Relaxed surfaces of Gd3RuO7 (Cmcm)

Miller indices refer to the conventional cell with roughly a = 10.6 Å, b = 7.3 Å, c = 7.4 Å. A slab's termination, or an adsorbate's site, needn't be the most stable one. Unless it was free, the lattice is the bulk crystal's, which may come from another functional.

A (101) slab with H added as an adsorbate (18 Gd, 1 H, 42 O and 6 Ru atoms, net moment 42.8 μB), relaxed in RPBE with the first 43 atoms held:
67
Lattice="7.6316 0 0 0.0009 13.1002 0 0 0 24.5868" pbc="T T F"
O 4.138 2.836 6.639
O 1.552 11.797 7.04
O 2.26 5.172 7.064
O 6.358 12.118 7.259
O 7.523 2.086 7.408
O 5.077 5.488 7.359
O 3.888 8.575 7.383
Ru 3.822 4.18 7.838
Gd 5.49 1.286 7.852
Gd 5.82 7.614 7.912
Ru 0.004 10.975 7.943
Gd 0.384 4.178 8.009
Gd 3.423 10.711 8.004
Gd 1.586 0.808 8.192
Gd 2.258 7.239 8.222
O 1.469 9.548 8.504
O 2.275 2.997 8.621
O 0.113 6.551 8.625
O 3.682 13.076 8.639
O 6.282 9.764 8.667
O 5.128 3.234 9.045
O 3.239 5.347 9.505
O 0.571 11.89 9.511
O 6.132 0.817 10.059
O 5.308 7.366 10.06
O 0.154 4.153 10.321
O 3.655 10.705 10.32
O 1.296 1.171 10.456
O 2.521 7.727 10.461
Gd 2.212 3.331 10.899
Gd 1.598 9.876 10.896
Ru 3.806 6.415 11.05
Gd 7.296 6.362 10.975
Gd 4.145 12.914 10.974
Ru 0.005 12.964 11.05
Gd 6.028 2.93 11.174
Gd 5.413 9.482 11.174
O 5.31 5.154 11.598
O 6.129 11.706 11.599
O 3.97 2.104 11.749
O 7.471 8.652 11.745
O 2.519 5.404 12.072
O 1.285 11.956 12.077
O 7.041 0.858 12.638
O 4.38 7.426 12.635
O 1.224 3.068 13.024
O 2.51 9.522 13.028
O 7.427 6.249 13.439
O 5.38 9.79 13.457
O 3.893 12.794 13.463
O 6.13 3.284 13.679
Gd 5.273 5.571 13.886
Gd 6.056 12.04 13.916
Gd 1.649 4.977 14.023
Gd 7.331 8.575 14.046
Gd 4.067 2.047 14.051
Gd 2.185 11.378 14.139
Ru 7.474 1.949 14.189
Ru 3.925 8.676 14.211
O 3.636 4.197 14.668
O 0.126 10.726 14.686
O 2.348 7.374 14.924
O 5.915 1.003 15.007
O 5.379 7.642 15.058
O 1.161 1.741 15.305
O 3.52 9.971 15.464
H 2.494 7.422 15.885

A (101) slab (18 Gd, 42 O and 6 Ru atoms, net moment 40.4 μB), relaxed in RPBE with the first 43 atoms held:
66
Lattice="7.6316 0 0 0.0009 13.1002 0 0 0 24.5868" pbc="T T F"
O 3.368 9.945 6.644
O 6.424 0.882 6.951
O 5.028 7.532 6.975
O 1.58 0.824 7.336
O 3.676 4.182 7.421
O 2.245 7.374 7.416
O 0.156 10.695 7.423
Ru 3.801 8.619 7.807
Ru 0.028 1.848 7.94
Gd 2.137 11.597 7.897
Gd 1.76 5.203 7.976
Gd 3.484 1.999 8.116
Gd 0.352 8.56 8.134
Gd 5.363 5.47 8.201
Gd 6.047 11.905 8.172
O 6.424 3.327 8.369
O 5.191 9.823 8.625
O 7.453 6.267 8.673
O 3.988 12.823 8.663
O 1.51 2.996 8.853
O 2.317 9.521 9.026
O 7.053 0.932 9.511
O 4.386 7.475 9.505
O 2.519 5.404 10.015
O 1.285 11.956 10.01
O 3.97 2.104 10.338
O 7.471 8.652 10.342
O 5.31 5.154 10.489
O 6.129 11.706 10.488
Gd 6.028 2.93 10.913
Gd 5.413 9.482 10.913
Ru 3.806 6.415 11.037
Ru 0.005 12.964 11.037
Gd 7.296 6.362 11.112
Gd 4.145 12.914 11.113
Gd 2.212 3.331 11.187
Gd 1.598 9.876 11.191
O 1.296 1.171 11.631
O 2.521 7.727 11.626
O 0.154 4.153 11.766
O 3.655 10.705 11.767
O 6.132 0.817 12.028
O 5.308 7.366 12.027
O 0.601 11.87 12.529
O 3.348 5.401 12.624
O 5.359 3.284 13.089
O 6.087 9.806 13.28
O 0.131 6.519 13.437
O 3.693 13.058 13.441
O 2.474 2.968 13.455
O 1.201 9.471 13.663
Gd 1.619 0.873 13.883
Gd 2.235 7.291 13.862
Gd 7.313 4.207 14.014
Gd 4.106 10.769 14.021
Ru 7.598 10.962 14.113
Gd 5.504 1.208 14.245
Gd 5.84 7.583 14.164
Ru 3.849 4.19 14.284
O 7.508 2.062 14.66
O 5.417 5.408 14.73
O 3.918 8.582 14.67
O 6.059 11.978 14.764
O 2.565 5.247 15.1
O 1.254 11.901 15.082
O 4.277 2.868 15.464

A (101) slab with H added as an adsorbate (18 Gd, 1 H, 42 O and 6 Ru atoms, net moment 41 μB), relaxed in r2SCAN with the first 35 atoms held:
67
Lattice="7.3966 0 0 -0.0027 12.935 0 0 0 24.47" pbc="T T F"
O 3.272 9.79 6.607
O 6.079 0.943 6.997
O 5.005 7.481 7.02
O 1.508 0.78 7.337
O 3.547 4.11 7.362
O 2.196 7.256 7.426
O 0.157 10.548 7.376
Ru 3.695 8.511 7.796
Gd 2.116 11.414 7.841
Ru 0.015 1.826 7.943
Gd 1.651 5.096 7.927
Gd 3.498 1.953 8.067
Gd 0.215 8.434 8.086
Gd 5.143 5.427 8.194
Gd 5.905 11.791 8.163
O 6.177 3.284 8.402
O 5.074 9.705 8.574
O 7.205 6.177 8.658
O 3.869 12.645 8.657
O 1.465 2.928 8.834
O 2.277 9.382 9.002
O 6.769 0.904 9.471
O 4.312 7.368 9.468
O 1.277 11.815 9.949
O 2.397 5.348 9.952
O 3.872 2.054 10.282
O 7.209 8.519 10.287
O 5.126 5.057 10.46
O 5.954 11.527 10.461
Gd 5.899 2.857 10.839
Gd 5.181 9.324 10.842
Ru 3.683 6.318 10.983
Gd 7.143 6.28 11.037
Ru 0.001 12.786 10.984
Gd 3.936 12.751 11.038
Gd 2.214 3.298 11.148
Gd 1.502 9.756 11.127
O 1.281 1.208 11.536
O 2.372 7.612 11.564
O 0.177 4.135 11.731
O 3.514 10.581 11.781
O 5.93 0.79 11.976
O 5.136 7.242 11.999
O 3.085 5.288 12.537
O 0.661 11.779 12.455
O 4.921 3.193 12.945
O 6.043 9.654 13.203
O 3.522 0.003 13.354
O 2.223 2.96 13.449
O 0.139 6.473 13.381
O 1.391 9.414 13.535
Gd 1.466 0.785 13.786
Gd 2.204 7.21 13.791
Gd 0.273 4.174 13.993
Gd 3.42 10.633 14.008
Ru 7.382 10.796 14.038
Gd 5.286 1.209 14.14
Ru 3.68 4.205 14.062
Gd 5.695 7.555 14.085
O 7.241 2.088 14.611
O 5.068 5.357 14.609
O 6.034 11.947 14.628
O 3.805 8.502 14.669
O 2.216 5.138 14.943
O 1.473 11.656 14.934
O 4.058 2.789 15.482
H 4.33 3.215 16.299

A (101) slab (18 Gd, 42 O and 6 Ru atoms, net moment 42 μB), relaxed in HSE06+D4 with the first 35 atoms held:
66
Lattice="7.3966 0 0 -0.0027 12.935 0 0 0 24.47" pbc="T T F"
O 3.272 9.79 6.607
O 6.079 0.943 6.997
O 5.005 7.481 7.02
O 1.508 0.78 7.337
O 3.547 4.11 7.362
O 2.196 7.256 7.426
O 0.157 10.548 7.376
Ru 3.695 8.511 7.796
Gd 2.116 11.414 7.841
Ru 0.015 1.826 7.943
Gd 1.651 5.096 7.927
Gd 3.498 1.953 8.067
Gd 0.215 8.434 8.086
Gd 5.143 5.427 8.194
Gd 5.905 11.791 8.163
O 6.177 3.284 8.402
O 5.074 9.705 8.574
O 7.205 6.177 8.658
O 3.869 12.645 8.657
O 1.465 2.928 8.834
O 2.277 9.382 9.002
O 6.769 0.904 9.471
O 4.312 7.368 9.468
O 1.277 11.815 9.949
O 2.397 5.348 9.952
O 3.872 2.054 10.282
O 7.209 8.519 10.287
O 5.126 5.057 10.46
O 5.954 11.527 10.461
Gd 5.899 2.857 10.839
Gd 5.181 9.324 10.842
Ru 3.683 6.318 10.983
Gd 7.143 6.28 11.037
Ru 0.001 12.786 10.984
Gd 3.936 12.751 11.038
Gd 2.236 3.339 11.137
Gd 1.527 9.715 11.086
O 1.284 1.123 11.509
O 2.399 7.603 11.539
O 0.183 4.123 11.688
O 3.521 10.577 11.755
O 5.98 0.755 11.929
O 5.127 7.241 11.97
O 0.632 11.704 12.442
O 3.123 5.293 12.477
O 4.933 3.137 12.884
O 0.142 6.472 13.334
O 6.075 9.639 13.269
O 3.554 12.919 13.326
O 2.196 2.952 13.361
O 1.396 9.415 13.501
Gd 1.517 0.816 13.797
Gd 2.214 7.137 13.769
Gd 0.291 4.159 13.965
Gd 3.39 10.583 13.973
Ru 0.014 10.813 13.955
Gd 5.27 1.281 14.15
Ru 3.701 4.099 14.098
Gd 5.664 7.449 14.083
O 5.066 5.332 14.527
O 7.267 2.065 14.551
O 3.795 8.475 14.609
O 6.134 11.945 14.579
O 2.201 5.101 14.868
O 1.475 11.636 14.883
O 4.021 2.789 15.309

A (101) slab with O added as an adsorbate (18 Gd, 43 O and 6 Ru atoms, net moment 41.9 μB), relaxed in RPBE with the first 43 atoms held:
67
Lattice="7.6316 0 0 0.0009 13.1002 0 0 0 24.5868" pbc="T T F"
O 4.138 2.836 6.639
O 1.552 11.797 7.04
O 2.26 5.172 7.064
O 6.358 12.118 7.259
O 7.523 2.086 7.408
O 5.077 5.488 7.359
O 3.888 8.575 7.383
Ru 3.822 4.18 7.838
Gd 5.49 1.286 7.852
Gd 5.82 7.614 7.912
Ru 0.004 10.975 7.943
Gd 0.384 4.178 8.009
Gd 3.423 10.711 8.004
Gd 1.586 0.808 8.192
Gd 2.258 7.239 8.222
O 1.469 9.548 8.504
O 2.275 2.997 8.621
O 0.113 6.551 8.625
O 3.682 13.076 8.639
O 6.282 9.764 8.667
O 5.128 3.234 9.045
O 3.239 5.347 9.505
O 0.571 11.89 9.511
O 6.132 0.817 10.059
O 5.308 7.366 10.06
O 0.154 4.153 10.321
O 3.655 10.705 10.32
O 1.296 1.171 10.456
O 2.521 7.727 10.461
Gd 2.212 3.331 10.899
Gd 1.598 9.876 10.896
Ru 3.806 6.415 11.05
Gd 7.296 6.362 10.975
Gd 4.145 12.914 10.974
Ru 0.005 12.964 11.05
Gd 6.028 2.93 11.174
Gd 5.413 9.482 11.174
O 5.31 5.154 11.598
O 6.129 11.706 11.599
O 3.97 2.104 11.749
O 7.471 8.652 11.745
O 2.519 5.404 12.072
O 1.285 11.956 12.077
O 7.019 0.87 12.546
O 4.37 7.479 12.576
O 1.121 3.014 12.99
O 2.322 9.53 13.051
O 7.415 6.255 13.415
O 4.025 12.81 13.443
O 6.058 3.261 13.546
O 5.173 9.833 13.465
Gd 5.299 5.485 13.859
Gd 6.113 11.934 13.873
Gd 4.187 2.038 14.021
Gd 0.375 8.539 13.953
Gd 1.655 5.082 14.195
Gd 2.148 11.643 14.178
Ru 0.075 2.109 14.321
Ru 3.781 8.625 14.281
O 3.618 4.14 14.607
O 1.438 0.878 14.711
O 2.236 7.348 14.655
O 0.182 10.701 14.657
O 6.283 1.059 14.966
O 4.984 7.549 15.118
O 3.332 9.938 15.435
O 0.408 3.405 15.512

A (101) slab with O added as an adsorbate (18 Gd, 43 O and 6 Ru atoms, net moment 41.4 μB), relaxed in RPBE with the first 43 atoms held:
67
Lattice="7.6316 0 0 0.0009 13.1002 0 0 0 24.5868" pbc="T T F"
O 3.368 9.945 6.644
O 6.424 0.882 6.951
O 5.028 7.532 6.975
O 1.58 0.824 7.336
O 3.676 4.182 7.421
O 2.245 7.374 7.416
O 0.156 10.695 7.423
Ru 3.801 8.619 7.807
Ru 0.028 1.848 7.94
Gd 2.137 11.597 7.897
Gd 1.76 5.203 7.976
Gd 3.484 1.999 8.116
Gd 0.352 8.56 8.134
Gd 5.363 5.47 8.201
Gd 6.047 11.905 8.172
O 6.424 3.327 8.369
O 5.191 9.823 8.625
O 7.453 6.267 8.673
O 3.988 12.823 8.663
O 1.51 2.996 8.853
O 2.317 9.521 9.026
O 7.053 0.932 9.511
O 4.386 7.475 9.505
O 2.519 5.404 10.015
O 1.285 11.956 10.01
O 3.97 2.104 10.338
O 7.471 8.652 10.342
O 5.31 5.154 10.489
O 6.129 11.706 10.488
Gd 6.028 2.93 10.913
Gd 5.413 9.482 10.913
Ru 3.806 6.415 11.037
Ru 0.005 12.964 11.037
Gd 7.296 6.362 11.112
Gd 4.145 12.914 11.113
Gd 2.212 3.331 11.187
Gd 1.598 9.876 11.191
O 1.296 1.171 11.631
O 2.521 7.727 11.626
O 0.154 4.153 11.766
O 3.655 10.705 11.767
O 6.132 0.817 12.028
O 5.308 7.366 12.027
O 3.335 5.345 12.586
O 0.476 11.928 12.574
O 5.335 3.288 13.074
O 6.125 9.857 13.123
O 0.145 6.501 13.436
O 3.661 13.055 13.438
O 2.49 2.932 13.473
O 1.3 9.483 13.52
Gd 1.559 0.789 13.846
Gd 2.24 7.339 13.849
Gd 7.287 4.208 14.008
Gd 4.126 10.764 14.007
Gd 5.517 1.114 14.257
Ru 3.867 4.151 14.29
Gd 5.916 7.656 14.254
Ru 7.535 10.673 14.344
O 7.496 2.038 14.636
O 3.941 8.586 14.626
O 5.417 5.4 14.725
O 5.999 11.941 14.76
O 2.637 5.233 15.08
O 1.135 11.795 15.068
O 4.312 2.859 15.463
O 7.125 9.387 15.524

A (101) slab (18 Gd, 42 O and 6 Ru atoms, net moment 40.4 μB), relaxed in RPBE with the first 43 atoms held:
66
Lattice="7.6316 0 0 0.0009 13.1002 0 0 0 24.5868" pbc="T T F"
O 4.138 2.836 6.639
O 1.552 11.797 7.04
O 2.26 5.172 7.064
O 6.358 12.118 7.259
O 7.523 2.086 7.408
O 5.077 5.488 7.359
O 3.888 8.575 7.383
Ru 3.822 4.18 7.838
Gd 5.49 1.286 7.852
Gd 5.82 7.614 7.912
Ru 0.004 10.975 7.943
Gd 0.384 4.178 8.009
Gd 3.423 10.711 8.004
Gd 1.586 0.808 8.192
Gd 2.258 7.239 8.222
O 1.469 9.548 8.504
O 2.275 2.997 8.621
O 0.113 6.551 8.625
O 3.682 13.076 8.639
O 6.282 9.764 8.667
O 5.128 3.234 9.045
O 3.239 5.347 9.505
O 0.571 11.89 9.511
O 6.132 0.817 10.059
O 5.308 7.366 10.06
O 0.154 4.153 10.321
O 3.655 10.705 10.32
O 1.296 1.171 10.456
O 2.521 7.727 10.461
Gd 2.212 3.331 10.899
Gd 1.598 9.876 10.896
Ru 3.806 6.415 11.05
Gd 7.296 6.362 10.975
Gd 4.145 12.914 10.974
Ru 0.005 12.964 11.05
Gd 6.028 2.93 11.174
Gd 5.413 9.482 11.174
O 5.31 5.154 11.598
O 6.129 11.706 11.599
O 3.97 2.104 11.749
O 7.471 8.652 11.745
O 2.519 5.404 12.072
O 1.285 11.956 12.077
O 6.968 0.914 12.529
O 4.354 7.436 12.601
O 2.307 9.521 13.063
O 1.252 3.062 13.308
O 7.441 6.241 13.435
O 5.168 9.819 13.445
O 3.976 12.815 13.418
O 6.108 3.243 13.593
Gd 5.328 5.524 13.867
Gd 6.031 11.889 13.921
Gd 4.16 2.046 14.046
Gd 0.351 8.555 13.962
Ru 7.58 1.839 14.11
Gd 1.77 5.185 14.126
Gd 2.119 11.622 14.177
Ru 3.779 8.635 14.287
O 3.682 4.195 14.693
O 2.232 7.386 14.693
O 0.143 10.679 14.666
O 1.29 0.731 14.762
O 6.082 0.974 15.024
O 5.019 7.566 15.12
O 3.361 9.969 15.441

A (101) slab with CO added as an adsorbate (1 C, 18 Gd, 43 O and 6 Ru atoms, net moment 42 μB), relaxed in RPBE with the first 43 atoms held:
68
Lattice="7.6316 0 0 0.0009 13.1002 0 0 0 24.5868" pbc="T T F"
O 4.138 2.836 6.639
O 1.552 11.797 7.04
O 2.26 5.172 7.064
O 6.358 12.118 7.259
O 7.523 2.086 7.408
O 5.077 5.488 7.359
O 3.888 8.575 7.383
Ru 3.822 4.18 7.838
Gd 5.49 1.286 7.852
Gd 5.82 7.614 7.912
Ru 0.004 10.975 7.943
Gd 0.384 4.178 8.009
Gd 3.423 10.711 8.004
Gd 1.586 0.808 8.192
Gd 2.258 7.239 8.222
O 1.469 9.548 8.504
O 2.275 2.997 8.621
O 0.113 6.551 8.625
O 3.682 13.076 8.639
O 6.282 9.764 8.667
O 5.128 3.234 9.045
O 3.239 5.347 9.505
O 0.571 11.89 9.511
O 6.132 0.817 10.059
O 5.308 7.366 10.06
O 0.154 4.153 10.321
O 3.655 10.705 10.32
O 1.296 1.171 10.456
O 2.521 7.727 10.461
Gd 2.212 3.331 10.899
Gd 1.598 9.876 10.896
Ru 3.806 6.415 11.05
Gd 7.296 6.362 10.975
Gd 4.145 12.914 10.974
Ru 0.005 12.964 11.05
Gd 6.028 2.93 11.174
Gd 5.413 9.482 11.174
O 5.31 5.154 11.598
O 6.129 11.706 11.599
O 3.97 2.104 11.749
O 7.471 8.652 11.745
O 2.519 5.404 12.072
O 1.285 11.956 12.077
O 4.341 7.418 12.633
O 7.056 0.818 12.688
O 2.291 9.549 13.076
O 1.572 3.076 13.25
O 7.497 6.298 13.364
O 5.234 9.791 13.401
O 4.056 12.85 13.473
O 6.296 3.134 13.692
Gd 6.006 11.754 13.86
Ru 0.413 1.798 13.977
Gd 3.691 2.037 14.01
Gd 5.39 5.685 13.989
Gd 0.321 8.587 13.96
Gd 1.787 5.315 14.183
Gd 2.182 11.562 14.203
Ru 3.791 8.641 14.264
O 3.714 4.278 14.556
O 2.239 7.447 14.734
O 0.164 10.742 14.704
O 1.733 0.825 14.835
C 6.205 3.118 15.1
O 5.129 7.653 15.134
O 3.451 10.047 15.422
O 5.581 2.104 15.587
O 6.631 4.156 15.691

A (101) slab with CO added as an adsorbate (1 C, 18 Gd, 43 O and 6 Ru atoms, net moment 43.7 μB), relaxed in RPBE with the first 43 atoms held:
68
Lattice="7.6316 0 0 0.0009 13.1002 0 0 0 24.5868" pbc="T T F"
O 3.368 9.945 6.644
O 6.424 0.882 6.951
O 5.028 7.532 6.975
O 1.58 0.824 7.336
O 3.676 4.182 7.421
O 2.245 7.374 7.416
O 0.156 10.695 7.423
Ru 3.801 8.619 7.807
Ru 0.028 1.848 7.94
Gd 2.137 11.597 7.897
Gd 1.76 5.203 7.976
Gd 3.484 1.999 8.116
Gd 0.352 8.56 8.134
Gd 5.363 5.47 8.201
Gd 6.047 11.905 8.172
O 6.424 3.327 8.369
O 5.191 9.823 8.625
O 7.453 6.267 8.673
O 3.988 12.823 8.663
O 1.51 2.996 8.853
O 2.317 9.521 9.026
O 7.053 0.932 9.511
O 4.386 7.475 9.505
O 2.519 5.404 10.015
O 1.285 11.956 10.01
O 3.97 2.104 10.338
O 7.471 8.652 10.342
O 5.31 5.154 10.489
O 6.129 11.706 10.488
Gd 6.028 2.93 10.913
Gd 5.413 9.482 10.913
Ru 3.806 6.415 11.037
Ru 0.005 12.964 11.037
Gd 7.296 6.362 11.112
Gd 4.145 12.914 11.113
Gd 2.212 3.331 11.187
Gd 1.598 9.876 11.191
O 1.296 1.171 11.631
O 2.521 7.727 11.626
O 0.154 4.153 11.766
O 3.655 10.705 11.767
O 6.132 0.817 12.028
O 5.308 7.366 12.027
O 3.192 5.331 12.549
O 0.532 11.924 12.574
O 5.155 3.241 13.063
O 6.038 9.787 13.233
O 3.691 0.009 13.421
O 2.295 2.999 13.457
O 0.089 6.496 13.465
O 1.096 9.403 13.54
Gd 1.553 0.699 13.847
Gd 2.233 7.266 13.878
Gd 4.165 10.809 14.019
Gd 0.401 4.15 14.066
Gd 5.504 1.266 14.231
Gd 5.857 7.701 14.153
Ru 3.811 4.184 14.254
Ru 0.006 10.799 14.396
O 3.871 8.628 14.643
O 7.537 2.031 14.668
O 4.965 5.549 14.671
O 6.072 11.986 14.702
O 2.249 5.17 15.016
O 1.406 11.82 15.096
O 4.128 2.872 15.453
C 7.386 9.816 15.895
O 7.223 9.103 16.818

A (101) slab with CO added as an adsorbate (1 C, 18 Gd, 43 O and 6 Ru atoms, net moment 40 μB), relaxed in RPBE with the first 43 atoms held:
68
Lattice="7.6316 0 0 0.0009 13.1002 0 0 0 24.5868" pbc="T T F"
O 4.138 2.836 6.639
O 1.552 11.797 7.04
O 2.26 5.172 7.064
O 6.358 12.118 7.259
O 7.523 2.086 7.408
O 5.077 5.488 7.359
O 3.888 8.575 7.383
Ru 3.822 4.18 7.838
Gd 5.49 1.286 7.852
Gd 5.82 7.614 7.912
Ru 0.004 10.975 7.943
Gd 0.384 4.178 8.009
Gd 3.423 10.711 8.004
Gd 1.586 0.808 8.192
Gd 2.258 7.239 8.222
O 1.469 9.548 8.504
O 2.275 2.997 8.621
O 0.113 6.551 8.625
O 3.682 13.076 8.639
O 6.282 9.764 8.667
O 5.128 3.234 9.045
O 3.239 5.347 9.505
O 0.571 11.89 9.511
O 6.132 0.817 10.059
O 5.308 7.366 10.06
O 0.154 4.153 10.321
O 3.655 10.705 10.32
O 1.296 1.171 10.456
O 2.521 7.727 10.461
Gd 2.212 3.331 10.899
Gd 1.598 9.876 10.896
Ru 3.806 6.415 11.05
Gd 7.296 6.362 10.975
Gd 4.145 12.914 10.974
Ru 0.005 12.964 11.05
Gd 6.028 2.93 11.174
Gd 5.413 9.482 11.174
O 5.31 5.154 11.598
O 6.129 11.706 11.599
O 3.97 2.104 11.749
O 7.471 8.652 11.745
O 2.519 5.404 12.072
O 1.285 11.956 12.077
O 6.979 0.922 12.541
O 4.548 7.54 12.501
O 2.548 9.54 13.09
O 1.501 2.954 13.195
O 7.454 6.263 13.413
O 3.95 12.781 13.444
O 5.321 9.824 13.533
O 6.463 3.377 13.739
Gd 5.358 5.404 13.895
Gd 6.069 12.038 13.881
Gd 3.464 1.948 13.971
Gd 1.659 5.065 14.041
Ru 3.882 8.516 14.108
Gd 7.169 8.571 14.123
Gd 2.072 11.534 14.15
Ru 0.01 1.849 14.153
O 3.61 4.151 14.648
O 0.091 10.742 14.59
O 1.538 0.772 14.723
O 2.372 7.321 14.942
O 5.265 7.514 15.027
O 6.334 0.938 15.121
C 1.982 8.317 15.776
O 2.852 9.311 15.811
O 0.857 8.289 16.314

A (101) slab (18 Gd, 42 O and 6 Ru atoms, net moment 40.5 μB), relaxed in RPBE with the first 43 atoms held:
66
Lattice="7.6316 0 0 0.0009 13.1002 0 0 0 24.5868" pbc="T T F"
O 3.368 9.945 6.644
O 6.424 0.882 6.951
O 5.028 7.532 6.975
O 1.58 0.824 7.336
O 3.676 4.182 7.421
O 2.245 7.374 7.416
O 0.156 10.695 7.423
Ru 3.801 8.619 7.807
Ru 0.028 1.848 7.94
Gd 2.137 11.597 7.897
Gd 1.76 5.203 7.976
Gd 3.484 1.999 8.116
Gd 0.352 8.56 8.134
Gd 5.363 5.47 8.201
Gd 6.047 11.905 8.172
O 6.424 3.327 8.369
O 5.191 9.823 8.625
O 7.453 6.267 8.673
O 3.988 12.823 8.663
O 1.51 2.996 8.853
O 2.317 9.521 9.026
O 7.053 0.932 9.511
O 4.386 7.475 9.505
O 2.519 5.404 10.015
O 1.285 11.956 10.01
O 3.97 2.104 10.338
O 7.471 8.652 10.342
O 5.31 5.154 10.489
O 6.129 11.706 10.488
Gd 6.028 2.93 10.913
Gd 5.413 9.482 10.913
Ru 3.806 6.415 11.037
Ru 0.005 12.964 11.037
Gd 7.296 6.362 11.112
Gd 4.145 12.914 11.113
Gd 2.212 3.331 11.187
Gd 1.598 9.876 11.191
O 1.296 1.171 11.631
O 2.521 7.727 11.626
O 0.154 4.153 11.766
O 3.655 10.705 11.767
O 6.132 0.817 12.028
O 5.308 7.366 12.027
O 0.61 11.883 12.542
O 3.234 5.378 12.58
O 5.121 3.249 13.035
O 6.076 9.809 13.27
O 0.111 6.518 13.447
O 3.687 13.089 13.448
O 2.274 3.001 13.468
O 1.161 9.451 13.651
Gd 1.582 0.787 13.876
Gd 2.236 7.303 13.88
Gd 4.116 10.793 14.029
Gd 0.394 4.18 14.073
Ru 7.586 10.95 14.117
Gd 5.48 1.323 14.241
Ru 3.812 4.209 14.243
Gd 5.838 7.599 14.154
O 7.523 2.066 14.667
O 5.077 5.516 14.721
O 3.915 8.62 14.671
O 6.071 11.978 14.762
O 2.261 5.203 15.014
O 1.268 11.853 15.091
O 4.148 2.872 15.451

A (101) slab with C added as an adsorbate (1 C, 18 Gd, 42 O and 6 Ru atoms, net moment 43.2 μB), relaxed in RPBE with the first 43 atoms held:
67
Lattice="7.6316 0 0 0.0009 13.1002 0 0 0 24.5868" pbc="T T F"
O 3.368 9.945 6.644
O 6.424 0.882 6.951
O 5.028 7.532 6.975
O 1.58 0.824 7.336
O 3.676 4.182 7.421
O 2.245 7.374 7.416
O 0.156 10.695 7.423
Ru 3.801 8.619 7.807
Ru 0.028 1.848 7.94
Gd 2.137 11.597 7.897
Gd 1.76 5.203 7.976
Gd 3.484 1.999 8.116
Gd 0.352 8.56 8.134
Gd 5.363 5.47 8.201
Gd 6.047 11.905 8.172
O 6.424 3.327 8.369
O 5.191 9.823 8.625
O 7.453 6.267 8.673
O 3.988 12.823 8.663
O 1.51 2.996 8.853
O 2.317 9.521 9.026
O 7.053 0.932 9.511
O 4.386 7.475 9.505
O 2.519 5.404 10.015
O 1.285 11.956 10.01
O 3.97 2.104 10.338
O 7.471 8.652 10.342
O 5.31 5.154 10.489
O 6.129 11.706 10.488
Gd 6.028 2.93 10.913
Gd 5.413 9.482 10.913
Ru 3.806 6.415 11.037
Ru 0.005 12.964 11.037
Gd 7.296 6.362 11.112
Gd 4.145 12.914 11.113
Gd 2.212 3.331 11.187
Gd 1.598 9.876 11.191
O 1.296 1.171 11.631
O 2.521 7.727 11.626
O 0.154 4.153 11.766
O 3.655 10.705 11.767
O 6.132 0.817 12.028
O 5.308 7.366 12.027
O 3.191 5.313 12.545
O 0.569 11.959 12.507
O 5.148 3.216 13.069
O 6.385 9.747 13.164
O 2.306 3.003 13.462
O 0.126 6.522 13.47
O 1.502 9.51 13.538
O 3.667 13.082 13.457
Gd 1.507 0.669 13.861
Gd 2.289 7.241 13.876
Gd 0.415 4.157 14.068
Gd 3.365 10.709 14.081
Gd 5.508 1.213 14.233
Gd 5.932 7.779 14.207
Ru 3.826 4.157 14.264
Ru 7.548 10.665 14.485
O 4.955 5.532 14.638
O 7.528 2.049 14.667
O 3.937 8.602 14.659
O 6.343 12.068 14.808
O 2.266 5.145 15.035
O 1.52 11.714 15.027
O 4.131 2.861 15.465
C 7.316 9.562 15.742

A (101) slab with C added as an adsorbate (1 C, 18 Gd, 42 O and 6 Ru atoms, net moment 44 μB), relaxed in RPBE with the first 43 atoms held:
67
Lattice="7.6316 0 0 0.0009 13.1002 0 0 0 24.5868" pbc="T T F"
O 4.138 2.836 6.639
O 1.552 11.797 7.04
O 2.26 5.172 7.064
O 6.358 12.118 7.259
O 7.523 2.086 7.408
O 5.077 5.488 7.359
O 3.888 8.575 7.383
Ru 3.822 4.18 7.838
Gd 5.49 1.286 7.852
Gd 5.82 7.614 7.912
Ru 0.004 10.975 7.943
Gd 0.384 4.178 8.009
Gd 3.423 10.711 8.004
Gd 1.586 0.808 8.192
Gd 2.258 7.239 8.222
O 1.469 9.548 8.504
O 2.275 2.997 8.621
O 0.113 6.551 8.625
O 3.682 13.076 8.639
O 6.282 9.764 8.667
O 5.128 3.234 9.045
O 3.239 5.347 9.505
O 0.571 11.89 9.511
O 6.132 0.817 10.059
O 5.308 7.366 10.06
O 0.154 4.153 10.321
O 3.655 10.705 10.32
O 1.296 1.171 10.456
O 2.521 7.727 10.461
Gd 2.212 3.331 10.899
Gd 1.598 9.876 10.896
Ru 3.806 6.415 11.05
Gd 7.296 6.362 10.975
Gd 4.145 12.914 10.974
Ru 0.005 12.964 11.05
Gd 6.028 2.93 11.174
Gd 5.413 9.482 11.174
O 5.31 5.154 11.598
O 6.129 11.706 11.599
O 3.97 2.104 11.749
O 7.471 8.652 11.745
O 2.519 5.404 12.072
O 1.285 11.956 12.077
O 7.021 0.844 12.508
O 4.375 7.48 12.574
O 1.145 3.086 13.122
O 2.331 9.532 13.051
O 7.429 6.265 13.425
O 4.012 12.829 13.442
O 6.085 3.281 13.535
O 5.164 9.855 13.464
Gd 5.319 5.499 13.858
Gd 6.121 12.003 13.879
Gd 0.37 8.561 13.957
Gd 4.256 2.056 14.054
Gd 1.703 5.137 14.192
Gd 2.147 11.663 14.177
Ru 3.788 8.659 14.282
Ru 0.113 2.126 14.46
O 3.647 4.169 14.641
O 0.175 10.718 14.649
O 2.242 7.383 14.66
O 1.384 0.803 14.804
O 6.183 1.086 15.015
O 4.987 7.573 15.106
O 3.338 9.959 15.442
C 0.297 3.263 15.699
